Relaxed structures from a DFT study of a free-standing (100) film of 4 cation layers cut from rutile (P42/mnm) GeO2; bare

They can include metastable forms, forms that only their symmetry keeps from distorting, and reference structures, such as a clean host or a free molecule. Many lattices were held, and may come from another functional. Learned potentials proposed many of the starting structures, and made any amorphous part.

A film (4 Ge and 8 O atoms), relaxed in r2SCAN+rVV10:
12
Lattice="2.8746 0 0 0 4.4042 0 0 0 22.5" pbc="T T F"
O 1.439 3.721 6.976
Ge 0.001 4.262 7.942
O 1.439 0.945 8.705
O 0.002 3.07 9.343
Ge 1.439 2.137 10.144
O 0.001 1.265 10.976
O 1.439 3.467 11.524
Ge 0.001 4.339 12.356
O 1.439 0.868 13.157
O 0.001 3.147 13.795
Ge 1.439 2.06 14.558
O 0.002 1.519 15.524
